Relaxed surfaces of LiPdPb4 (I4/mcm)

Miller indices refer to the conventional cell with roughly a = 7.0 Å, c = 12.4 Å. A slab's termination, or an adsorbate's site, needn't be the most stable one. Unless it was free, the lattice is the bulk crystal's, which may come from another functional.

A (001) slab with O added as an adsorbate (4 Li, 1 O, 16 Pb and 4 Pd atoms), relaxed in r2SCAN with the first 13 atoms held:
25
Lattice="6.9958 0 0 0 6.9958 0 0 0 26.6223" pbc="T T F"
Li 0 0 6.417
Pb 2.4 1.185 7.59
Pb 5.811 2.4 7.59
Pb 1.185 4.596 7.59
Pb 4.596 5.811 7.59
Pd 0 0 9.134
Pd 3.498 3.498 9.056
Pb 4.627 1.122 10.301
Pb 1.122 2.369 10.301
Pb 5.874 4.627 10.301
Pb 2.369 5.874 10.301
Li 3.498 3.498 12.002
Li 0 0 12.12
Pb 4.444 0.862 13.741
Pb 5.882 4.381 13.719
Pb 2.238 5.562 13.82
Pb 1.14 2.177 13.914
Pd 6.854 6.832 14.841
Pd 3.503 3.302 14.962
Pb 5.786 2.041 16.423
Pb 4.839 5.555 16.482
Pb 2.361 0.946 16.709
Pb 1.266 4.271 16.806
O 2.206 2.692 18.075
Li 3.85 3.27 18.304

A (001) slab with O added as an adsorbate (4 Li, 1 O, 16 Pb and 4 Pd atoms), relaxed in r2SCAN with the first 13 atoms held:
25
Lattice="6.9958 0 0 0 6.9958 0 0 0 26.6223" pbc="T T F"
Li 0 0 6.417
Pb 2.4 1.185 7.59
Pb 5.811 2.4 7.59
Pb 1.185 4.596 7.59
Pb 4.596 5.811 7.59
Pd 0 0 9.134
Pd 3.498 3.498 9.056
Pb 4.627 1.122 10.301
Pb 1.122 2.369 10.301
Pb 5.874 4.627 10.301
Pb 2.369 5.874 10.301
Li 3.498 3.498 12.002
Li 0 0 12.12
Pb 4.367 0.995 13.658
Pb 0.931 2.406 13.74
Pb 2.138 5.719 13.785
Pb 5.712 4.652 13.853
Pd 3.411 3.384 14.832
Pd 6.866 6.971 14.951
Pb 5.617 2.118 16.362
Pb 1.961 1.556 16.603
Pb 4.447 5.947 16.619
Pb 0.826 5.09 16.934
O 5.927 5.205 18.111
Li 5.552 3.642 18.739

A (001) slab with O added as an adsorbate (4 Li, 1 O, 16 Pb and 4 Pd atoms), relaxed in r2SCAN with the first 13 atoms held:
25
Lattice="6.9958 0 0 0 6.9958 0 0 0 26.6223" pbc="T T F"
Li 0 0 6.417
Pb 2.4 1.185 7.59
Pb 5.811 2.4 7.59
Pb 1.185 4.596 7.59
Pb 4.596 5.811 7.59
Pd 0 0 9.134
Pd 3.498 3.498 9.056
Pb 4.627 1.122 10.301
Pb 1.122 2.369 10.301
Pb 5.874 4.627 10.301
Pb 2.369 5.874 10.301
Li 3.498 3.498 12.002
Li 0 0 12.12
Pb 5.924 4.539 13.718
Pb 4.485 0.881 13.759
Pb 1.179 2.235 13.761
Pb 2.152 5.687 13.914
Pd 3.632 3.346 14.792
Pd 6.872 6.992 15.072
Pb 4.376 5.672 16.343
Pb 2.235 0.954 16.514
Li 1.749 3.884 16.477
Pb 5.693 2.333 16.72
O 0.213 3.872 17.326
Pb 6.96 5.938 17.911

A (001) slab with O2H added as an adsorbate (1 H, 4 Li, 2 O, 16 Pb and 4 Pd atoms), relaxed in r2SCAN with the first 13 atoms held:
27
Lattice="6.9958 0 0 0 6.9958 0 0 0 26.6223" pbc="T T F"
Li 0 0 6.417
Pb 2.4 1.185 7.59
Pb 5.811 2.4 7.59
Pb 1.185 4.596 7.59
Pb 4.596 5.811 7.59
Pd 0 0 9.134
Pd 3.498 3.498 9.056
Pb 4.627 1.122 10.301
Pb 1.122 2.369 10.301
Pb 5.874 4.627 10.301
Pb 2.369 5.874 10.301
Li 3.498 3.498 12.002
Li 0 0 12.12
Pb 4.486 1.087 13.792
Pb 1.042 2.368 13.803
Pb 5.739 4.563 13.813
Pb 2.3 5.808 13.886
Pd 6.901 6.983 14.953
Pd 3.387 3.459 15.11
Pb 2.221 1.1 16.527
Pb 5.784 2.248 16.491
Pb 4.636 5.89 16.508
Pb 1.056 4.619 16.645
Li 3.595 3.425 18.193
O 2.514 4.815 18.648
O 2.188 3.615 19.482
H 2.249 4 20.363

A (001) slab (4 Li, 16 Pb and 4 Pd atoms), relaxed in r2SCAN with the first 13 atoms held:
24
Lattice="6.9958 0 0 0 6.9958 0 0 0 26.6223" pbc="T T F"
Li 0 0 6.417
Pb 2.4 1.185 7.59
Pb 5.811 2.4 7.59
Pb 1.185 4.596 7.59
Pb 4.596 5.811 7.59
Pd 0 0 9.134
Pd 3.498 3.498 9.056
Pb 4.627 1.122 10.301
Pb 1.122 2.369 10.301
Pb 5.874 4.627 10.301
Pb 2.369 5.874 10.301
Li 3.498 3.498 12.002
Li 0 0 12.12
Pb 4.621 1.139 13.817
Pb 1.143 2.385 13.824
Pb 5.862 4.614 13.817
Pb 2.392 5.857 13.823
Pd 3.506 3.494 15.01
Pd 0.009 6.995 15.008
Pb 2.32 1.084 16.514
Pb 5.916 2.303 16.517
Pb 1.097 4.686 16.519
Pb 4.703 5.904 16.52
Li 3.508 3.496 17.697

A (001) slab with H added as an adsorbate (1 H, 4 Li, 16 Pb and 4 Pd atoms), relaxed in r2SCAN with the first 13 atoms held:
25
Lattice="6.9958 0 0 0 6.9958 0 0 0 26.6223" pbc="T T F"
Li 0 0 6.417
Pb 2.4 1.185 7.59
Pb 5.811 2.4 7.59
Pb 1.185 4.596 7.59
Pb 4.596 5.811 7.59
Pd 0 0 9.134
Pd 3.498 3.498 9.056
Pb 4.627 1.122 10.301
Pb 1.122 2.369 10.301
Pb 5.874 4.627 10.301
Pb 2.369 5.874 10.301
Li 3.498 3.498 12.002
Li 0 0 12.12
Pb 1.213 2.295 13.697
Pb 4.635 1.107 13.787
Pb 2.341 5.819 13.842
Pb 5.958 4.547 13.888
Pd 0.017 0.028 15.011
Pd 3.539 3.45 14.985
H 2.529 4.15 16.137
Pb 2.221 1.12 16.53
Pb 5.942 2.338 16.518
Pb 4.613 6.005 16.478
Pb 0.69 5.024 16.916
Li 3.477 3.522 17.664

A (001) slab with H added as an adsorbate (1 H, 4 Li, 16 Pb and 4 Pd atoms), relaxed in r2SCAN with the first 13 atoms held:
25
Lattice="6.9958 0 0 0 6.9958 0 0 0 26.6223" pbc="T T F"
Li 0 0 6.417
Pb 2.4 1.185 7.59
Pb 5.811 2.4 7.59
Pb 1.185 4.596 7.59
Pb 4.596 5.811 7.59
Pd 0 0 9.134
Pd 3.498 3.498 9.056
Pb 4.627 1.122 10.301
Pb 1.122 2.369 10.301
Pb 5.874 4.627 10.301
Pb 2.369 5.874 10.301
Li 3.498 3.498 12.002
Li 0 0 12.12
Pb 4.69 1.129 13.818
Pb 1.124 2.31 13.824
Pb 5.86 4.689 13.817
Pb 2.31 5.864 13.824
Pd 3.498 3.492 14.906
Pd 0.002 6.988 15.423
Pb 2.43 1.155 16.517
Pb 5.836 2.417 16.52
Pb 1.167 4.563 16.517
Pb 4.575 5.824 16.519
H 6.995 0.004 17.043
Li 3.5 3.486 17.82

A (001) slab with N added as an adsorbate (4 Li, 1 N, 16 Pb and 4 Pd atoms), relaxed in RPBE with the first 17 atoms held:
25
Lattice="7.1729 0 0 0 7.1729 0 0 0 26.8705" pbc="T T F"
Li 0 0 6.489
Pb 4.707 1.215 7.618
Pb 1.215 2.466 7.618
Pb 5.958 4.707 7.618
Pb 2.466 5.958 7.618
Pd 3.586 3.586 9.097
Pd 0 0 9.18
Pb 2.425 1.152 10.371
Pb 6.021 2.425 10.371
Pb 1.152 4.748 10.371
Pb 4.748 6.021 10.371
Li 3.586 3.586 12.12
Li 0 0 12.25
Pb 2.435 1.162 13.999
Pb 6.011 2.435 13.999
Pb 1.162 4.738 13.999
Pb 4.738 6.011 13.999
Pd 0.059 7.139 15.161
Pd 3.632 3.568 15.328
Pb 4.743 0.888 16.606
Pb 6.074 4.827 16.676
Pb 2.266 5.788 17.004
Pb 0.786 2.116 17.162
N 2.536 3.517 17.194
Li 4.129 3.244 18.152

A (001) slab with N added as an adsorbate (4 Li, 1 N, 16 Pb and 4 Pd atoms), relaxed in RPBE with the first 17 atoms held:
25
Lattice="7.1729 0 0 0 7.1729 0 0 0 26.8705" pbc="T T F"
Li 0 0 6.489
Pb 4.707 1.215 7.618
Pb 1.215 2.466 7.618
Pb 5.958 4.707 7.618
Pb 2.466 5.958 7.618
Pd 3.586 3.586 9.097
Pd 0 0 9.18
Pb 2.425 1.152 10.371
Pb 6.021 2.425 10.371
Pb 1.152 4.748 10.371
Pb 4.748 6.021 10.371
Li 3.586 3.586 12.12
Li 0 0 12.25
Pb 2.435 1.162 13.999
Pb 6.011 2.435 13.999
Pb 1.162 4.738 13.999
Pb 4.738 6.011 13.999
Pd 3.52 3.571 14.885
Pd 7.163 0.003 14.995
Pb 1.259 2.463 16.742
Pb 3.196 5.764 16.859
Pb 4.936 2.458 17.156
Pb 6.742 5.607 17.404
N 4.866 4.623 18.153
Li 3.423 4.037 19.172

A (001) slab with N added as an adsorbate (4 Li, 1 N, 16 Pb and 4 Pd atoms), relaxed in RPBE with the first 17 atoms held:
25
Lattice="7.1729 0 0 0 7.1729 0 0 0 26.8705" pbc="T T F"
Li 0 0 6.489
Pb 4.707 1.215 7.618
Pb 1.215 2.466 7.618
Pb 5.958 4.707 7.618
Pb 2.466 5.958 7.618
Pd 3.586 3.586 9.097
Pd 0 0 9.18
Pb 2.425 1.152 10.371
Pb 6.021 2.425 10.371
Pb 1.152 4.748 10.371
Pb 4.748 6.021 10.371
Li 3.586 3.586 12.12
Li 0 0 12.25
Pb 2.435 1.162 13.999
Pb 6.011 2.435 13.999
Pb 1.162 4.738 13.999
Pb 4.738 6.011 13.999
Pd 3.605 3.59 15.161
Pd 0.114 0.121 15.307
Pb 2.574 5.908 16.733
Pb 4.959 1.355 16.821
Pb 6.168 5.025 16.849
Pb 1.097 2.274 17.287
N 6.228 3.021 18.054
Li 4.468 3.556 18.605

A (001) slab (4 Li, 16 Pb and 4 Pd atoms), relaxed in RPBE with the first 17 atoms held:
24
Lattice="7.1729 0 0 0 7.1729 0 0 0 26.8705" pbc="T T F"
Li 0 0 6.489
Pb 4.707 1.215 7.618
Pb 1.215 2.466 7.618
Pb 5.958 4.707 7.618
Pb 2.466 5.958 7.618
Pd 3.586 3.586 9.097
Pd 0 0 9.18
Pb 2.425 1.152 10.371
Pb 6.021 2.425 10.371
Pb 1.152 4.748 10.371
Pb 4.748 6.021 10.371
Li 3.586 3.586 12.12
Li 0 0 12.25
Pb 2.435 1.162 13.999
Pb 6.011 2.435 13.999
Pb 1.162 4.738 13.999
Pb 4.738 6.011 13.999
Pd 3.588 3.584 15.183
Pd 7.17 7.168 15.264
Pb 4.802 1.122 16.741
Pb 1.112 2.376 16.735
Pb 6.042 4.798 16.745
Pb 2.382 6.05 16.738
Li 3.58 3.578 17.879

A (001) slab with C added as an adsorbate (1 C, 4 Li, 16 Pb and 4 Pd atoms), relaxed in RPBE with the first 17 atoms held:
25
Lattice="7.1729 0 0 0 7.1729 0 0 0 26.8705" pbc="T T F"
Li 0 0 6.489
Pb 4.707 1.215 7.618
Pb 1.215 2.466 7.618
Pb 5.958 4.707 7.618
Pb 2.466 5.958 7.618
Pd 3.586 3.586 9.097
Pd 0 0 9.18
Pb 2.425 1.152 10.371
Pb 6.021 2.425 10.371
Pb 1.152 4.748 10.371
Pb 4.748 6.021 10.371
Li 3.586 3.586 12.12
Li 0 0 12.25
Pb 2.435 1.162 13.999
Pb 6.011 2.435 13.999
Pb 1.162 4.738 13.999
Pb 4.738 6.011 13.999
Pd 7.136 0.021 15.119
Pd 3.549 3.603 15.202
Pb 1.044 2.323 16.656
Pb 2.688 6.05 16.797
Pb 4.832 1.589 16.993
C 4.401 4.049 17.047
Pb 6.438 5.177 17.114
Li 2.962 3.545 18.409

A (001) slab with C added as an adsorbate (1 C, 4 Li, 16 Pb and 4 Pd atoms), relaxed in RPBE with the first 17 atoms held:
25
Lattice="7.1729 0 0 0 7.1729 0 0 0 26.8705" pbc="T T F"
Li 0 0 6.489
Pb 4.707 1.215 7.618
Pb 1.215 2.466 7.618
Pb 5.958 4.707 7.618
Pb 2.466 5.958 7.618
Pd 3.586 3.586 9.097
Pd 0 0 9.18
Pb 2.425 1.152 10.371
Pb 6.021 2.425 10.371
Pb 1.152 4.748 10.371
Pb 4.748 6.021 10.371
Li 3.586 3.586 12.12
Li 0 0 12.25
Pb 2.435 1.162 13.999
Pb 6.011 2.435 13.999
Pb 1.162 4.738 13.999
Pb 4.738 6.011 13.999
Pd 3.586 3.586 14.9
Pd 0 0 15.121
Pb 4.976 1.039 16.941
Pb 1.039 2.197 16.941
Pb 6.134 4.976 16.941
Pb 2.197 6.134 16.941
C 0 0 17.341
Li 3.586 3.586 17.483

A (001) slab with C added as an adsorbate (1 C, 4 Li, 16 Pb and 4 Pd atoms), relaxed in RPBE with the first 17 atoms held:
25
Lattice="7.1729 0 0 0 7.1729 0 0 0 26.8705" pbc="T T F"
Li 0 0 6.489
Pb 4.707 1.215 7.618
Pb 1.215 2.466 7.618
Pb 5.958 4.707 7.618
Pb 2.466 5.958 7.618
Pd 3.586 3.586 9.097
Pd 0 0 9.18
Pb 2.425 1.152 10.371
Pb 6.021 2.425 10.371
Pb 1.152 4.748 10.371
Pb 4.748 6.021 10.371
Li 3.586 3.586 12.12
Li 0 0 12.25
Pb 2.435 1.162 13.999
Pb 6.011 2.435 13.999
Pb 1.162 4.738 13.999
Pb 4.738 6.011 13.999
Pd 3.484 3.641 15.126
Pd 0.026 7.14 15.192
C 5.212 3.211 16.184
Pb 2.524 6.149 16.705
Pb 1.389 2.167 16.865
Pb 5.202 0.992 17.081
Pb 6.59 4.904 17.118
Li 3.857 3.68 17.745

A (001) slab (4 Li, 16 Pb and 4 Pd atoms), relaxed in r2SCAN+rVV10:
24
Lattice="6.9366 0 0 0 6.9366 0 0 0 26.5585" pbc="T T F"
Li 0 0 7.623
Pb 4.559 1.184 8.832
Pb 1.184 2.378 8.832
Pb 5.753 4.559 8.832
Pb 2.378 5.753 8.832
Pd 3.468 3.468 10.33
Pd 0 0 10.362
Pb 2.343 1.11 11.557
Pb 5.827 2.343 11.557
Pb 1.11 4.594 11.557
Pb 4.594 5.827 11.557
Li 3.468 3.468 13.227
Li 0 0 13.331
Pb 2.358 1.126 15.001
Pb 5.811 2.358 15.001
Pb 1.126 4.578 15.001
Pb 4.578 5.811 15.001
Pd 0 0 16.228
Pd 3.468 3.468 16.197
Pb 4.652 1.09 17.727
Pb 1.09 2.285 17.727
Pb 5.846 4.652 17.727
Pb 2.285 5.846 17.727
Li 3.468 3.468 18.936

A (211) slab (16 Li, 64 Pb and 16 Pd atoms), relaxed in r2SCAN+rVV10:
96
Lattice="12.535 0 0 1.7999 15.5028 0 0 0 26.4422" pbc="T T F"
Li 4.916 10.437 7.597
Pb 11.172 2.091 7.791
Pb 12.12 9.79 7.782
Pb 5.571 13.647 7.965
Pb 4.701 6.083 8.091
Pb 9.172 8.311 8.145
Pb 8.314 0.559 8.163
Pd 5.553 0.238 8.484
Pb 1.374 6.992 8.604
Pd 6.399 8.25 8.65
Li 8.79 13.355 8.598
Pb 2.29 14.834 8.626
Pb 1.279 3.819 8.742
Li 7.785 5.558 8.713
Pb 2.244 11.609 8.677
Pb 11.756 12.92 8.907
Pb 6.301 2.956 9.037
Pb 10.787 5.18 8.986
Pb 7.359 10.886 9.017
Pb 3.072 1.044 9.59
Pd 10.125 10.571 9.63
Pd 9.161 2.832 9.665
Pb 3.805 8.79 9.766
Li 10.587 0.192 10.221
Li 11.505 7.938 10.236
Pd 13.928 13.172 10.936
Pb 4.368 13.309 10.895
Pb 3.401 5.532 10.968
Pd 12.98 5.452 11.005
Pb 7.462 14.936 11.024
Pb 6.456 7.14 11.097
Pb 11.54 2.959 11.241
Pb 12.474 10.712 11.202
Pb 8.118 1.208 11.72
Pb 8.172 4.475 11.705
Pb 9.013 8.908 11.655
Pb 9.142 12.231 11.67
Li 1.971 2.922 11.767
Li 2.887 10.743 11.787
Pb 5.999 10.492 11.91
Pb 5.066 2.75 11.982
Pb 0.546 0.134 12.079
Pb 1.393 7.899 12.181
Pd 3.374 0.377 12.44
Pb 10.689 6.187 12.595
Pd 4.233 8.181 12.557
Pb 11.663 13.963 12.554
Li 6.684 13.303 13.176
Li 5.732 5.527 13.266
Pb 1.727 12.642 13.848
Pb 0.752 4.866 13.888
Pd 8.182 10.649 13.885
Pd 7.242 2.95 14.002
Pb 11.022 10.931 14.262
Pb 10.07 3.192 14.363
Pb 5.55 0.576 14.46
Pb 6.416 8.337 14.532
Li 8.645 0.405 14.675
Pb 2.498 2.119 14.722
Li 9.529 8.086 14.655
Pb 4.244 14.354 14.737
Pb 3.274 6.598 14.772
Pb 3.403 9.921 14.787
Pb 11.61 0.368 15.202
Pb 12.476 8.118 15.24
Pb 5.959 11.689 15.346
Pb 4.954 3.893 15.418
Pd 11.97 13.377 15.437
Pb 8.048 5.52 15.547
Pd 11.022 5.657 15.506
Pb 9.015 13.298 15.474
Li 12.564 3.135 16.221
Li 13.446 10.891 16.207
Pb 8.611 10.04 16.676
Pd 1.455 0.495 16.778
Pd 2.291 8.259 16.813
Pb 7.544 2.283 16.853
Pb 4.315 0.37 17.405
Pb 5.056 7.943 17.425
Pb 13.195 5.909 17.536
Pb 1.628 13.649 17.456
Li 4.631 13.272 17.729
Pb 11.137 15.011 17.7
Pb 10.126 3.995 17.816
Li 3.626 5.474 17.845
Pb 10.171 7.22 17.766
Pd 6.016 10.579 17.792
Pb 11.042 11.837 17.838
Pd 5.063 3.088 17.959
Pb 2.302 2.768 18.279
Pb 3.243 10.519 18.297
Pb 7.715 12.746 18.351
Pb 6.844 5.182 18.477
Pb 11.979 1.236 18.651
Pb 12.831 9.04 18.66
Li 7.499 8.392 18.845

A (213) slab (10 Li, 40 Pb and 10 Pd atoms), relaxed in r2SCAN+rVV10 with the first 21 atoms held:
60
Lattice="7.8034 0 0 3.083 15.2012 0 0 0 26.1235" pbc="T T F"
Li 7.803 14.244 10.903
Pb 7.55 3.185 11.082
Pb 3.967 6.592 11.101
Pb 2.898 1.512 11.151
Pd 2.36 9.017 11.518
Pb 4.974 13.203 11.528
Li 4.72 3.791 12.134
Pb 7.55 9.579 12.739
Pd 10.164 13.765 12.749
Pb 6.543 6.069 13.117
Pb 5.474 0.989 13.166
Pb 1.891 4.396 13.186
Li 4.72 8.539 13.365
Pb 7.55 12.681 13.544
Pb 0.884 0.886 13.563
Pb 2.898 11.008 13.612
Pd 7.081 3.312 13.98
Pb 1.891 7.498 13.99
Li 4.72 13.286 14.596
Pb 4.467 3.874 15.201
Pd 7.081 8.06 15.211
Li 0.151 0.027 7.391
Pb 2.823 5.81 7.947
Pb 4.752 0.356 8.04
Pb 1.984 2.257 8.159
Pb 3.848 12.475 8.29
Pb 5.657 7.317 8.399
Pd 5.409 10.126 8.355
Pb 7.073 12.418 8.373
Li 7.782 4.709 8.522
Pb 2.8 8.983 8.61
Pb 4.85 3.56 9.024
Pd 5.435 14.712 9.238
Li 7.749 9.523 9.576
Pb 7.441 0.095 10.232
Pd 2.395 4.232 10.382
Pb 8.562 6.752 10.542
Pb 9.575 11.798 10.599
Pb 4.921 10.098 10.97
Pb 3.354 0.281 15.577
Pb 9.654 13.917 15.712
Li 1.612 2.841 15.83
Pb 4.53 6.957 15.799
Pb 5.36 10.405 15.88
Pb 7.635 5.261 16.135
Pb 8.638 10.31 16.218
Pd 7.021 12.777 16.353
Pb 6.703 1.823 16.666
Li 1.696 7.538 17.174
Pd 3.925 2.347 17.396
Pb 4.598 13.471 17.72
Pb 6.646 8.08 18.166
Li 9.483 12.326 18.234
Pb 2.333 4.629 18.325
Pb 5.553 4.48 18.436
Pd 4.033 6.901 18.412
Pb 7.59 14.916 18.509
Pb 3.776 9.695 18.567
Pb 1.612 1.44 18.684
Pb 6.636 11.27 18.859

A (215) slab (12 Li, 48 Pb and 12 Pd atoms), relaxed in r2SCAN+rVV10 with the first 27 atoms held:
72
Lattice="12.535 0 0 -2.9386 12.1857 0 0 0 25.8548" pbc="T T F"
Pb 4.973 4.02 11.034
Li 1.919 4.411 10.997
Pb -1.135 4.803 10.961
Pb 2.427 1.392 11.327
Pb 8.773 9.53 11.365
Pd 9.146 6.617 11.475
Pb 6.227 6.902 11.658
Li 3.839 8.823 11.953
Pb 1.45 10.743 12.249
Pd -1.469 11.029 12.431
Pb -1.096 8.116 12.542
Pb 8.189 4.068 12.58
Pb 11.75 0.657 12.946
Li 8.696 1.049 12.909
Pb 5.642 1.44 12.873
Pb 6.266 10.215 13.239
Pb 3.016 6.167 13.277
Pd 3.389 3.254 13.387
Pb 0.469 3.54 13.57
Li 10.616 5.46 13.865
Pb 8.227 7.381 14.16
Pd 5.308 7.666 14.343
Pb 2.431 0.705 14.492
Pb 5.681 4.753 14.453
Li 0 9.872 14.821
Pb 9.481 10.263 14.785
Pb 3.054 9.48 14.857
Pb 3.826 10.749 7.307
Pb 1.796 7.776 7.568
Pb 10.951 4.113 7.701
Pb 8.205 1.47 7.802
Pd 11.086 1.321 8.145
Pb 3.294 4.953 8.169
Pb 7.016 10.919 8.209
Li 5.8 3.292 8.267
Pb 1.115 2.568 8.474
Pd 0.648 5.428 8.935
Pb -1.69 7.309 9.025
Pb 4.73 8.148 8.952
Li 7.779 7.862 9.127
Pb 4.983 0.557 9.27
Pb 8.28 4.763 9.372
Pb -0.425 10.232 9.684
Pd 2.542 9.876 9.768
Li -2.92 12.105 9.945
Pb 4.859 11.474 10.436
Pb 10.043 2.02 10.5
Pd 7.175 2.18 10.559
Pb 1.432 7.48 10.706
Pb 0.489 6.793 15.155
Pb 7.354 0.068 15.315
Pd 7.279 12.106 15.284
Pb 9.592 2.822 15.388
Li 4.842 2.141 15.833
Pb 2.468 4.101 16.024
Pd -0.62 4.391 16.089
Pb 6.165 9.512 16.445
Pb -0.159 1.499 16.539
Li 6.681 6.431 16.688
Pb 3.621 7.001 16.838
Pb 9.765 6.167 16.866
Pd 1.285 8.871 16.899
Pb 0.814 11.737 17.341
Pb 7.356 3.386 17.566
Li 8.622 10.955 17.554
Pd 6.302 0.792 17.666
Pb -1.353 9.385 17.699
Pb 9.156 0.624 18.025
Pb 3.509 10.189 18.13
Li 0.826 3.729 18.346
Pb 0.092 6.634 18.319
Pb 10.438 3.552 18.546

A (314) slab (12 Li, 48 Pb and 12 Pd atoms), relaxed in r2SCAN+rVV10:
72
Lattice="7.8034 0 0 -1.6374 21.051 0 0 0 24.7042" pbc="T T F"
Pb 4.759 0.216 7.334
Pb 2.906 5.719 7.403
Pb 1.898 1.85 7.474
Pb 2.019 18.012 7.673
Li 0.06 4.535 7.884
Li 3.147 15.156 7.941
Pb 5.747 7.213 8.02
Pb 4.888 3.363 8.24
Pd 5.401 9.93 8.521
Pb -0.137 15.473 8.482
Pb 2.831 8.747 8.582
Pb 3.82 12.29 8.56
Pd 0.871 20.297 8.684
Pb -0.795 12.202 8.87
Pb 4.975 17.281 9.017
Pb 5.928 20.57 9.024
Pd 2.432 3.915 9.664
Li -0.026 9.167 9.662
Pd 5.337 14.445 9.764
Li 3.198 19.658 10.012
Pb -0.175 2.622 10.129
Pb 0.891 6.322 10.131
Pb 3.303 1.282 10.363
Pb 0.244 18.136 10.368
Pb 4.14 6.141 10.531
Pb 2.673 14.836 10.828
Pb 1.82 11.319 10.857
Pb 4.968 9.471 11.132
Li -0.08 13.958 11.293
Li 4.942 3.367 11.425
Pd 2.403 8.387 11.522
Pd 5.423 18.946 11.491
Pb 4.847 12.561 11.807
Pb 5.718 16.111 12.005
Pb 0.853 0.204 12.188
Pb 2.871 17.709 12.27
Pb 1.85 3.765 12.434
Pb 5.505 0.22 12.516
Pb 6.806 5.363 12.699
Pb -0.127 8.913 12.897
Pd 7.101 2.528 13.213
Pd 2.318 13.088 13.182
Li -0.222 18.107 13.279
Li 4.8 7.516 13.412
Pb -0.248 12.004 13.572
Pb 2.9 10.156 13.847
Pb 2.048 6.638 13.876
Pb 0.581 15.334 14.174
Pb 4.476 3.339 14.336
Pb 1.417 20.193 14.341
Pb 3.829 15.153 14.573
Pb 4.895 18.852 14.575
Li 1.522 1.816 14.693
Pd 7.187 7.03 14.94
Li 4.746 12.307 15.042
Pd 2.289 17.56 15.04
Pb 6.596 0.904 15.681
Pb -0.254 4.194 15.687
Pb 5.515 9.273 15.834
Pd 3.85 1.178 16.02
Pb 0.901 9.185 16.144
Pb 1.89 12.728 16.122
Pb 4.857 6.001 16.222
Pd -0.68 11.544 16.183
Pb -0.168 18.111 16.464
Pb -1.026 14.262 16.684
Li 1.573 6.318 16.763
Li 4.661 16.939 16.82
Pb 2.702 3.462 17.031
Pb 2.823 19.624 17.23
Pb 1.814 15.755 17.302
Pb 1.599 0.208 17.371

A (314) slab (18 Li, 72 Pb and 18 Pd atoms), relaxed in r2SCAN+rVV10:
108
Lattice="7.8034 0 0 -1.6374 21.051 0 0 0 30.0375" pbc="T T F"
Pb 4.898 0.259 7.197
Pb 2.067 1.93 7.422
Pb 2.971 5.669 7.454
Pb 2.145 18.013 7.602
Li 0.144 4.415 7.924
Pb 5.758 7.254 7.99
Li 3.252 15.187 7.96
Pb 4.961 3.361 8.352
Pd 5.377 9.975 8.431
Pb 2.799 8.767 8.496
Pd 0.996 20.335 8.505
Pb 3.806 12.317 8.607
Pb -0.046 15.438 8.614
Pb -0.796 12.223 8.762
Pb 5.063 17.308 9.028
Pb 6.066 20.636 9.027
Li -0.062 9.193 9.597
Pd 2.477 3.926 9.77
Pd 5.367 14.443 9.826
Li 3.312 19.689 9.869
Pb 0.805 6.302 10.124
Pb 3.237 1.232 10.338
Pb -0.115 2.589 10.263
Pb 0.307 18.273 10.272
Pb 4.101 6.219 10.541
Pb 1.728 11.364 10.82
Pb 2.668 14.877 10.857
Pb 4.877 9.574 11.017
Pd 2.267 8.469 11.407
Li -0.064 13.755 11.39
Li 4.906 3.323 11.483
Pd 5.493 18.949 11.508
Pb 4.878 12.616 11.9
Pb 5.967 16.147 11.98
Pb 2.898 17.777 12.169
Pb 5.592 0.255 12.302
Pb 0.976 0.162 12.382
Pb 1.885 3.691 12.558
Pb 6.699 5.337 12.654
Pb -0.261 8.897 12.757
Pd 2.256 13.053 13.186
Pd 7.132 2.471 13.299
Li 4.726 7.682 13.266
Li 0.019 18.283 13.267
Pb 1.862 6.681 13.661
Pb 2.818 10.226 13.73
Pb -0.282 11.866 13.897
Pb 0.731 15.407 13.954
Pb 3.928 15.199 14.3
Pb 4.985 18.761 14.417
Pb 4.472 2.921 14.469
Pb 1.822 20.421 14.459
Li 1.637 1.806 15.019
Pd 7.073 7.055 14.994
Li 4.72 12.332 15.019
Pd 2.368 17.608 15.043
Pb 6.606 0.692 15.568
Pb -0.184 4.242 15.579
Pb 4.456 5.902 15.62
Pb 5.513 9.464 15.738
Pb 0.907 9.256 16.083
Pb 1.92 12.798 16.14
Pb 6.623 14.438 16.308
Pb -0.224 17.983 16.376
Pd 3.946 1.141 16.739
Li 1.619 6.38 16.77
Li 4.714 16.981 16.772
Pd -0.619 11.611 16.851
Pb 1.898 15.766 17.281
Pb 2.742 19.326 17.384
Pb -0.247 20.972 17.479
Pb 2.299 3.45 17.656
Pb 5.486 3.357 17.736
Pb 6.543 6.886 17.869
Pb 3.474 8.516 18.058
Pb 4.563 12.047 18.138
Pd 3.947 5.714 18.529
Li 6.173 0.289 18.555
Li 1.701 10.908 18.648
Pd -0.63 16.194 18.631
Pb 4.564 15.089 19.021
Pb 6.773 9.786 19.18
Pb -0.091 13.3 19.218
Pb 5.34 18.444 19.496
Pb 0.038 2.38 19.7
Pb 3.389 1.023 19.774
Pb 1.331 6.39 19.765
Pb 0.832 18.361 19.913
Li 6.129 4.974 20.169
Pd 4.073 10.22 20.211
Pd -0.84 20.737 20.268
Li 1.699 15.47 20.441
Pb 3.375 4.027 21.01
Pb 4.378 7.355 21.009
Pb 2.434 12.44 21.276
Pb 1.683 9.225 21.423
Pb 5.635 12.347 21.431
Pd 0.641 4.329 21.532
Pb -1.162 15.897 21.541
Pd 4.063 14.689 21.606
Pb 6.117 0.251 21.685
Pb 3.682 17.41 22.048
Li 6.189 9.477 22.078
Li 1.493 20.248 22.113
Pb -0.508 6.65 22.435
Pb 1.208 1.682 22.616
Pb -1.334 18.994 22.584
Pb 6.18 3.353 22.84
